Relaxed structures from a DFT study of Ga on Al's site at the threading mixed (a+c) dislocation in AlN (P63mc)

They can include metastable forms and reference structures, such as a clean host or a free molecule. Learned potentials proposed many of the starting structures, and made any amorphous part.

The defect in the dipole's cell (Al335GaN336, charge -1, net moment 1 μB), relaxed in r2SCAN:
672
Lattice="18.421 -18.8895 1.8583 18.7425 18.8895 -2.6399 0 0 9.9566" pbc="T T T"
N 16.722 11.741 -1.462
N 22.901 11.655 -1.536
Al 27.489 7.231 -1.399
N 19.841 11.698 -1.413
Al 25.94 9.851 -1.261
N 21.581 14.376 -1.261
N 15.421 14.48 -1.251
Al 13.496 9.958 -1.175
N 18.516 14.421 -1.207
Al 24.436 7.206 -1.076
Al 26.07 4.574 -1.042
Al 15.11 7.213 -1.007
Al 22.877 9.871 -0.993
Al 24.466 12.519 -1.009
Al 18.259 7.219 -0.886
Al 21.367 7.203 -0.909
Al 16.656 9.925 -0.94
Al 19.788 9.897 -0.885
Al 15.153 12.65 -0.903
N 20.408 17.1 -0.947
N 17.33 17.162 -0.916
Al 27.885 2.019 -0.774
Al 16.833 4.521 -0.803
Al 19.957 4.521 -0.773
Al 23.036 4.519 -0.844
Al 18.308 12.602 -0.773
Al 21.412 12.57 -0.808
Al 31.393 1.273 -0.66
Al 24.843 1.845 -0.684
Al 34.517 1.027 -0.604
Al 18.678 1.823 -0.584
Al 21.765 1.819 -0.611
Al 29.599 -0.515 -0.541
Al 17.008 15.336 -0.533
Al 20.096 15.286 -0.546
Al 26.663 -0.815 -0.419
N 31.878 4.687 -0.276
Al 18.919 18.013 -0.242
Al 9.445 0.454 -0.071
Al 33.417 3.719 -0.071
Al 28.632 -3.487 0.017
N 7.096 4.409 -0.016
Al 6.558 0.777 0.062
Al 3.504 0.868 0.077
Al 13.18 -3.682 0.239
N 28.989 4.634 0.346
N 8.832 7.087 0.288
Al 30.344 -6.133 0.442
Al 5.433 3.535 0.393
N 10.397 9.892 0.417
N 10.377 4.265 0.475
N 27.442 7.245 0.481
N 8.726 -4.671 0.642
Al 8.623 3.433 0.601
N 11.966 7.112 0.638
N 25.901 9.878 0.624
Al 11.77 -6.376 0.717
Al 7.194 6.203 0.693
N 13.52 9.944 0.744
N 7.177 -7.28 0.801
Al 30.562 3.86 0.757
N 26.056 4.555 0.839
N 24.416 7.209 0.811
Al 29.021 6.392 0.903
N 15.127 7.198 0.906
N 22.853 9.888 0.899
N 24.417 12.559 0.879
Al 10.258 -9.025 0.987
Al 10.279 -3.879 1.01
N 32.69 -1.519 0.975
N 13.678 4.412 0.957
N 23.044 4.508 1.048
Al 10.365 6.125 1.031
N 18.269 7.214 1.018
N 21.366 7.202 0.987
N 16.665 9.933 0.969
N 19.781 9.907 1.015
N 15.153 12.672 1.003
Al 32.344 -3.366 1.066
N 27.931 1.946 1.111
N 16.854 4.5 1.105
N 19.973 4.509 1.128
Al 27.474 9.001 1.051
N 18.289 12.624 1.129
N 21.378 12.598 1.088
Al 8.748 -6.42 1.213
N 5.834 -4.58 1.178
N 31.409 1.409 1.238
N 24.864 1.822 1.215
Al 11.935 8.976 1.171
N 29.572 -0.552 1.336
N 34.512 1.056 1.302
N 12.501 1.612 1.326
N 15.605 1.766 1.31
N 18.698 1.804 1.318
N 21.785 1.804 1.29
Al 25.984 6.341 1.315
Al 13.501 11.794 1.332
Al 27.628 3.737 1.398
Al 13.556 6.264 1.408
Al 24.41 8.982 1.379
N 20.031 15.323 1.352
N 16.92 15.363 1.362
N 7.801 -1.973 1.506
N 20.516 -0.905 1.521
N 23.595 -0.899 1.497
N 26.661 -0.842 1.475
Al 12.16 3.443 1.535
Al 22.928 6.305 1.546
Al 15.071 9.034 1.452
N 4.738 -1.838 1.619
N 11.32 -1.334 1.634
N 14.35 -0.994 1.635
N 17.434 -0.915 1.564
Al 24.616 3.629 1.638
Al 16.711 6.322 1.593
Al 19.837 6.316 1.634
Al 18.217 9.021 1.587
Al 21.331 8.991 1.56
Al 16.684 11.739 1.617
Al 22.912 11.651 1.553
N 22.326 -14.39 1.716
N 19.214 -14.333 1.739
Al 7.392 -3.753 1.739
N 19.233 -3.612 1.746
N 22.324 -3.617 1.713
Al 34.293 -0.777 1.67
Al 15.32 3.588 1.712
Al 21.548 3.612 1.748
Al 19.827 11.691 1.666
Al 15.226 14.478 1.731
N 18.862 18.054 1.656
N 25.444 -3.594 1.753
Al 31.329 -0.515 1.784
N 9.417 0.484 1.792
Al 18.449 3.618 1.771
N 33.391 3.794 1.799
Al 21.551 14.356 1.821
N 16.159 -14.261 1.903
N 20.932 -11.687 1.874
N 24.076 -11.742 1.924
N 22.543 -9.023 1.924
N 20.93 -6.317 1.865
N 24.051 -6.326 1.888
N 16.17 -3.632 1.863
N 28.627 -3.489 1.917
Al 23.368 0.916 1.924
Al 26.467 0.985 1.862
Al 29.557 1.338 1.901
Al 18.449 14.397 1.859
Al 18.852 -17.97 1.97
N 17.837 -11.642 1.982
N 19.427 -8.991 1.958
N 25.685 -9.039 2.032
N 17.839 -6.306 1.96
N 27.199 -6.278 2.04
Al 4.407 -3.647 1.997
N 6.565 0.815 1.951
Al 14.127 0.837 2.008
N 3.519 0.895 1.976
Al 17.195 0.901 1.986
Al 20.279 0.908 1.966
N 16.342 -8.977 2.138
N 13.153 -3.758 2.106
Al 33.034 2.013 2.051
Al 20.368 17.075 2.126
Al 20.735 -15.296 2.225
N 14.778 -6.341 2.19
Al 19.013 -1.8 2.201
Al 22.095 -1.8 2.166
Al 25.187 -1.769 2.163
Al 28.287 -1.653 2.15
Al 11.176 0.524 2.177
Al 17.284 17.124 2.156
Al 17.671 -15.246 2.315
N 14.771 -11.603 2.262
Al 15.945 -1.822 2.281
Al 9.488 -1.482 2.337
Al 6.35 -1.02 2.289
N 5.453 3.568 2.3
Al 22.473 -12.619 2.425
N 30.396 -6.182 2.351
Al 20.804 -4.507 2.365
Al 23.914 -4.501 2.37
Al 12.899 -1.969 2.398
Al 3.253 -0.925 2.354
Al 19.375 -12.578 2.459
Al 20.981 -9.903 2.509
Al 24.101 -9.934 2.542
N 13.268 -8.973 2.459
Al 19.401 -7.199 2.521
Al 22.5 -7.214 2.479
Al 17.736 -4.504 2.45
Al 27.077 -4.427 2.481
N 8.637 3.435 2.491
N 30.425 3.727 2.528
Al 17.9 -9.877 2.624
Al 25.638 -7.202 2.567
N 11.718 -6.345 2.596
N 7.217 6.215 2.602
Al 16.32 -12.531 2.656
N 11.727 -11.598 2.683
Al 27.241 -9.955 2.725
Al 16.344 -7.202 2.697
Al 14.719 -4.551 2.657
Al 8.195 1.594 2.652
Al 5.114 1.74 2.665
Al 2.033 1.801 2.677
Al 28.793 -7.133 2.799
N 10.15 -3.664 2.78
Al 31.965 4.616 2.836
N 28.959 6.361 2.784
N 8.834 8.907 2.782
Al 14.842 -9.854 2.891
N 10.207 -8.998 2.868
Al 30.341 -4.337 2.939
N 27.426 8.978 2.935
Al 13.298 -7.211 3.019
N 32.14 -3.448 2.953
Al 7.098 4.371 3.047
N 10.419 6.119 2.954
Al 13.298 -12.481 3.059
N 8.692 -6.365 3.092
Al 11.708 -4.557 3.111
N 11.972 8.955 3.089
N 25.93 6.311 3.201
N 13.536 11.805 3.247
Al 11.789 -9.857 3.278
N 27.528 3.67 3.263
N 13.587 6.244 3.319
Al 8.801 7.077 3.349
N 24.373 8.966 3.268
N 12.144 3.449 3.428
N 22.888 6.282 3.441
N 15.093 9.03 3.363
N 22.898 11.656 3.442
Al 10.266 -7.252 3.461
N 24.55 3.592 3.53
Al 29.098 4.613 3.467
N 16.71 6.307 3.499
N 19.814 6.3 3.535
N 18.217 9.023 3.49
N 21.314 8.985 3.456
Al 10.36 9.887 3.484
N 16.7 11.769 3.526
N 7.29 -3.667 3.605
N 34.221 -0.771 3.555
N 15.3 3.564 3.619
N 21.5 3.583 3.647
Al 10.42 4.297 3.56
Al 27.489 7.23 3.58
N 19.834 11.703 3.566
N 31.299 -0.542 3.653
N 18.415 3.592 3.675
Al 11.949 7.131 3.699
Al 25.94 9.851 3.717
N 21.573 14.377 3.715
N 15.304 14.575 3.683
Al 8.842 -4.629 3.761
N 23.315 0.881 3.826
N 26.414 0.949 3.764
N 29.518 1.295 3.788
Al 13.491 9.967 3.806
N 18.492 14.428 3.76
N 18.862 -17.943 3.872
Al 7.223 -7.263 3.899
N 4.335 -3.6 3.888
N 14.1 0.801 3.903
N 17.158 0.867 3.885
N 20.232 0.876 3.867
N 33.017 2.048 3.928
Al 26.069 4.575 3.936
Al 24.435 7.206 3.902
N 28.224 -1.692 4.047
Al 32.611 -1.701 4.039
Al 13.655 4.459 4.018
Al 15.108 7.217 3.97
Al 16.646 9.941 4.037
Al 22.876 9.872 3.985
Al 24.465 12.519 3.969
N 20.401 17.104 4.027
N 20.75 -15.27 4.128
N 18.967 -1.834 4.1
N 22.047 -1.832 4.067
N 25.136 -1.802 4.065
N 11.157 0.553 4.052
Al 23.035 4.52 4.134
Al 18.256 7.224 4.092
Al 21.366 7.204 4.069
Al 19.785 9.901 4.093
Al 15.121 12.709 4.059
N 17.32 17.176 4.059
N 17.673 -15.218 4.209
N 15.901 -1.862 4.177
N 9.43 -1.379 4.238
N 6.291 -0.965 4.191
Al 27.885 2.016 4.2
Al 16.832 4.523 4.175
Al 19.955 4.523 4.205
Al 18.302 12.611 4.206
Al 21.41 12.571 4.17
N 22.481 -12.6 4.327
Al 5.841 -4.601 4.276
N 17.688 -4.534 4.344
N 20.761 -4.531 4.263
N 23.865 -4.528 4.274
N 12.879 -2.024 4.277
N 3.195 -0.879 4.253
Al 31.386 1.239 4.309
Al 24.839 1.847 4.294
N 19.372 -12.56 4.355
N 20.97 -9.898 4.408
N 24.103 -9.935 4.449
N 19.371 -7.21 4.417
N 22.479 -7.226 4.382
N 26.983 -4.47 4.381
Al 29.565 -0.526 4.45
Al 34.478 0.982 4.357
Al 12.503 1.681 4.396
Al 15.589 1.798 4.384
Al 18.677 1.824 4.394
Al 21.762 1.821 4.367
Al 20.089 15.289 4.427
Al 16.995 15.352 4.43
N 16.303 -12.508 4.542
N 17.876 -9.871 4.516
N 25.625 -7.227 4.477
N 14.654 -4.588 4.54
N 8.143 1.656 4.543
Al 17.378 -17.028 4.602
N 16.299 -7.215 4.585
Al 7.745 -2.045 4.605
Al 17.418 -0.891 4.642
Al 20.495 -0.887 4.599
Al 23.573 -0.88 4.576
Al 26.64 -0.811 4.557
N 1.986 1.843 4.576
N 5.072 1.787 4.564
N 28.779 -7.208 4.71
N 30.034 -4.47 4.708
Al 4.701 -1.869 4.697
Al 11.29 -1.213 4.729
Al 14.337 -0.95 4.711
N 31.878 4.675 4.701
Al 18.918 18.018 4.739
Al 19.248 -14.37 4.823
Al 22.345 -14.42 4.791
N 14.802 -9.858 4.776
Al 19.219 -3.595 4.826
Al 22.298 -3.601 4.789
Al 25.394 -3.574 4.828
N 13.256 -12.492 4.936
N 13.24 -7.238 4.903
Al 20.924 -6.305 4.943
Al 16.169 -3.606 4.949
Al 9.443 0.454 4.908
Al 33.415 3.7 4.904
Al 16.215 -14.306 4.996
Al 24.071 -11.753 4.993
Al 20.946 -11.7 4.953
Al 19.439 -8.99 5.04
Al 22.538 -9.021 4.998
Al 17.845 -6.294 5.044
Al 24.033 -6.311 4.96
N 11.623 -4.637 4.979
Al 28.522 -3.503 4.968
Al 6.554 0.777 5.04
N 7.094 4.407 4.962
Al 17.871 -11.658 5.069
Al 25.666 -9.037 5.098
Al 27.17 -6.259 5.098
Al 3.496 0.866 5.055
N 11.742 -9.879 5.16
Al 16.37 -8.977 5.227
Al 13.179 -3.682 5.218
N 10.208 -7.283 5.34
Al 14.799 -6.321 5.285
N 29 4.624 5.328
N 8.83 7.083 5.267
Al 14.827 -11.626 5.357
Al 30.288 -6.15 5.429
Al 5.43 3.534 5.371
N 10.389 9.882 5.401
N 10.377 4.265 5.454
N 27.446 7.241 5.46
Al 13.312 -8.987 5.554
N 8.724 -4.671 5.621
Al 8.622 3.433 5.579
N 11.967 7.113 5.617
N 25.903 9.876 5.602
Al 11.769 -6.377 5.696
Al 30.571 3.828 5.739
Al 7.192 6.201 5.672
N 13.527 9.951 5.724
Al 11.788 -11.628 5.782
N 7.176 -7.28 5.779
N 26.056 4.555 5.817
N 24.417 7.208 5.789
N 13.678 4.412 5.936
Al 29.026 6.384 5.88
N 15.127 7.198 5.884
N 16.667 9.934 5.944
N 22.855 9.886 5.877
N 24.421 12.557 5.856
Al 10.258 -9.025 5.965
Al 10.278 -3.88 5.988
N 32.662 -1.532 5.953
N 23.044 4.508 6.027
Al 10.365 6.125 6.009
N 18.269 7.214 5.996
N 21.367 7.201 5.965
Al 27.476 8.998 6.029
N 19.784 9.905 5.992
N 15.175 12.72 5.975
N 27.927 1.948 6.086
N 16.853 4.5 6.083
N 19.972 4.509 6.106
Al 11.938 8.98 6.147
N 18.305 12.625 6.109
N 21.385 12.595 6.066
Al 8.748 -6.42 6.191
N 5.831 -4.579 6.156
N 31.395 1.433 6.203
N 24.86 1.825 6.193
N 29.556 -0.538 6.327
N 34.497 1.068 6.259
N 12.501 1.612 6.305
N 15.604 1.766 6.288
N 18.697 1.804 6.296
N 21.783 1.804 6.268
Al 25.986 6.34 6.293
Al 13.518 11.808 6.305
N 20.075 15.326 6.326
N 17.05 15.379 6.332
Al 27.628 3.738 6.373
Al 13.557 6.264 6.386
Al 15.073 9.034 6.43
Al 24.412 8.981 6.357
N 17.328 -16.993 6.496
Al 32.414 -3.298 6.496
N 7.8 -1.972 6.484
N 17.433 -0.916 6.542
N 20.513 -0.905 6.5
N 23.588 -0.899 6.476
N 26.643 -0.831 6.452
Al 12.16 3.443 6.513
Al 22.929 6.305 6.524
Al 21.334 8.989 6.538
Al 22.918 11.648 6.53
N 4.735 -1.837 6.596
N 11.319 -1.333 6.612
N 14.349 -0.994 6.613
Al 34.29 -0.76 6.639
Al 24.615 3.631 6.616
Al 16.712 6.322 6.571
Al 19.837 6.315 6.612
Al 18.219 9.02 6.563
Al 16.694 11.737 6.583
Al 19.837 11.684 6.644
N 18.9 18.065 6.636
N 22.323 -14.392 6.695
N 19.208 -14.339 6.718
Al 7.391 -3.753 6.717
N 19.23 -3.612 6.725
N 22.314 -3.617 6.693
N 25.415 -3.595 6.737
Al 15.32 3.588 6.691
Al 18.448 3.618 6.749
Al 21.547 3.613 6.726
N 20.927 -6.318 6.844
N 16.169 -3.632 6.842
Al 31.317 -0.502 6.757
N 9.416 0.484 6.771
Al 26.462 0.991 6.841
N 33.39 3.796 6.777
Al 18.521 14.394 6.845
Al 21.576 14.353 6.8
Al 15.446 14.484 6.816
Al 18.837 -17.979 6.949
N 16.154 -14.27 6.88
N 20.929 -11.689 6.852
N 24.075 -11.744 6.902
N 19.426 -8.993 6.937
N 22.54 -9.025 6.902
N 17.837 -6.307 6.939
N 24.044 -6.327 6.867
N 28.499 -3.458 6.855
N 6.564 0.816 6.929
Al 20.278 0.908 6.945
Al 23.367 0.917 6.903
Al 29.551 1.349 6.886
N 17.835 -11.645 6.96
N 25.682 -9.042 7.01
N 27.187 -6.279 7.015
Al 4.405 -3.646 6.973
Al 14.127 0.837 6.986
N 3.517 0.897 6.953
Al 17.195 0.901 6.964
Al 33.03 2.017 7.035
N 16.342 -8.979 7.116
N 13.153 -3.759 7.084
Al 22.091 -1.801 7.146
Al 25.18 -1.768 7.143
Al 28.265 -1.639 7.127
Al 17.33 17.14 7.133
Al 20.392 17.075 7.106
Al 20.731 -15.299 7.204
N 14.77 -11.607 7.241
N 14.777 -6.341 7.168
Al 19.011 -1.8 7.18
Al 11.176 0.524 7.155
Al 17.663 -15.259 7.29
N 30.366 -6.242 7.347
Al 20.799 -4.508 7.344
Al 15.944 -1.822 7.26
Al 9.488 -1.482 7.315
Al 6.349 -1.019 7.266
Al 3.252 -0.924 7.331
N 5.453 3.569 7.278
Al 19.373 -12.582 7.437
Al 22.471 -12.621 7.403
N 13.268 -8.975 7.437
Al 17.734 -4.505 7.429
Al 23.901 -4.503 7.352
Al 12.899 -1.969 7.376
Al 20.979 -9.905 7.487
Al 24.098 -9.936 7.52
Al 19.4 -7.201 7.499
Al 22.496 -7.216 7.457
Al 25.632 -7.206 7.541
Al 27.043 -4.431 7.464
N 8.636 3.436 7.469
N 30.426 3.728 7.514
Al 16.318 -12.538 7.634
Al 17.899 -9.88 7.603
N 11.719 -6.346 7.574
Al 14.718 -4.552 7.635
Al 8.194 1.595 7.63
Al 5.113 1.741 7.643
N 7.218 6.218 7.581
N 11.729 -11.602 7.661
Al 27.236 -9.961 7.705
Al 16.344 -7.203 7.675
Al 2.032 1.803 7.655
N 10.209 -9.001 7.846
Al 28.771 -7.151 7.784
Ga 30.311 -4.279 7.76
N 10.153 -3.664 7.758
Al 31.964 4.621 7.814
N 28.959 6.362 7.761
Al 14.841 -9.857 7.869
N 10.419 6.121 7.932
N 27.427 8.978 7.912
Al 13.298 -12.491 8.035
Al 13.298 -7.212 7.997
Al 7.098 4.373 8.025
N 8.694 -6.366 8.069
Al 11.709 -4.558 8.089
N 11.975 8.958 8.064
N 27.527 3.67 8.239
N 25.931 6.311 8.18
N 24.374 8.966 8.246
N 13.563 11.794 8.219
Al 11.791 -9.861 8.256
N 32.592 -3.195 8.308
N 13.586 6.244 8.297
Al 8.803 7.083 8.328
N 15.098 9.023 8.342
Al 10.267 -7.254 8.438
N 12.143 3.45 8.406
Al 29.094 4.616 8.442
N 22.89 6.281 8.419
N 21.317 8.983 8.435
N 34.324 -0.673 8.527
N 24.551 3.591 8.509
Al 10.42 4.298 8.538
N 16.711 6.304 8.477
N 19.816 6.297 8.513
N 18.224 9.014 8.467
Al 10.372 9.902 8.463
N 7.296 -3.668 8.582
N 31.341 -0.488 8.621
N 15.3 3.564 8.597
N 21.501 3.582 8.626
Al 8.846 -4.63 8.738
N 26.421 0.948 8.744
N 18.416 3.591 8.653
Al 11.949 7.132 8.676
N 18.857 -17.94 8.85
N 20.235 0.875 8.846
N 23.319 0.88 8.805
N 29.522 1.31 8.774
Al 7.226 -7.265 8.876
N 4.351 -3.6 8.864
N 14.101 0.801 8.881
N 17.16 0.867 8.864
N 33.033 2.07 8.919
N 22.055 -1.833 9.047
N 25.155 -1.802 9.046
N 28.26 -1.691 9.029
Al 32.746 -1.523 9.05
N 11.158 0.552 9.03
Al 13.655 4.459 8.997
N 20.749 -15.269 9.105
N 18.971 -1.834 9.079
N 17.671 -15.216 9.184
N 20.77 -4.53 9.243
N 15.903 -1.862 9.156
N 9.433 -1.38 9.216
N 6.298 -0.965 9.169
N 3.211 -0.876 9.231
N 19.372 -12.559 9.333
N 22.482 -12.598 9.305
Al 5.851 -4.603 9.254
N 17.691 -4.533 9.322
N 23.891 -4.525 9.258
N 12.881 -2.024 9.255
N 20.971 -9.897 9.387
N 24.105 -9.932 9.428
N 19.373 -7.209 9.395
N 22.484 -7.224 9.361
N 27.068 -4.459 9.38
Al 12.504 1.681 9.375
Al 15.589 1.797 9.363
N 16.303 -12.507 9.52
N 17.877 -9.871 9.494
N 25.637 -7.22 9.455
N 14.656 -4.587 9.519
N 8.146 1.657 9.521
N 5.077 1.788 9.542
Al 17.371 -17.026 9.575
N 27.261 -9.972 9.621
N 16.3 -7.215 9.563
Al 7.75 -2.047 9.583
Al 17.42 -0.891 9.62
Al 20.5 -0.888 9.577
Al 23.584 -0.882 9.555
N 1.998 1.848 9.554
N 28.804 -7.168 9.699
Al 4.712 -1.87 9.675
Al 11.292 -1.212 9.708
Al 14.338 -0.95 9.689
Al 19.247 -14.369 9.8
Al 22.345 -14.418 9.769
N 14.803 -9.858 9.754
N 30.312 -4.326 9.768
Al 19.224 -3.595 9.804
Al 22.312 -3.601 9.768
Al 25.434 -3.572 9.808
N 13.256 -12.49 9.913
Al 20.946 -11.699 9.931
N 13.24 -7.237 9.881
Al 20.926 -6.305 9.922
Al 24.039 -6.31 9.94
Al 16.171 -3.606 9.927
Al 16.214 -14.305 9.974
Al 24.072 -11.751 9.971
Al 17.872 -11.657 10.046
Al 19.44 -8.989 10.018
Al 22.54 -9.019 9.977
Al 17.846 -6.294 10.023
N 11.623 -4.637 9.957
N 11.742 -9.878 10.138
Al 25.669 -9.032 10.078
Al 27.179 -6.256 10.089
Al 16.371 -8.976 10.205
Al 14.827 -11.625 10.333
N 10.208 -7.283 10.318
Al 14.8 -6.321 10.263
Al 13.312 -8.987 10.532
Al 11.788 -11.627 10.76
N 17.352 -16.968 11.474
